Relaxed surfaces of PdAg2S (Cmcm)

Miller indices refer to the conventional cell with roughly a = 8.0 Å, b = 5.9 Å, c = 5.8 Å. A slab's termination, or an adsorbate's site, needn't be the most stable one. Unless it was free, the lattice is the bulk crystal's, which may come from another functional.

A (110) slab (8 Ag, 4 Pd and 4 S atoms), relaxed in r2SCAN:
16
Lattice="4.9592 0 0 0 5.948 0 0 0 23.6325" pbc="T T F"
Ag 0.386 1.487 7.574
S 2.834 1.487 7.617
Ag 1.133 4.461 8.967
Pd 3.472 0.027 9.313
Pd 3.472 2.947 9.313
Ag 1.019 1.487 10.196
S 4.271 4.461 10.871
Ag 3.443 1.487 11.805
Ag 1.833 4.461 11.827
S 1.004 1.487 12.762
Ag 4.256 4.461 13.437
Pd 1.804 3.001 14.32
Pd 1.804 5.921 14.32
Ag 4.142 1.487 14.665
S 2.441 4.461 16.015
Ag 4.89 4.461 16.059
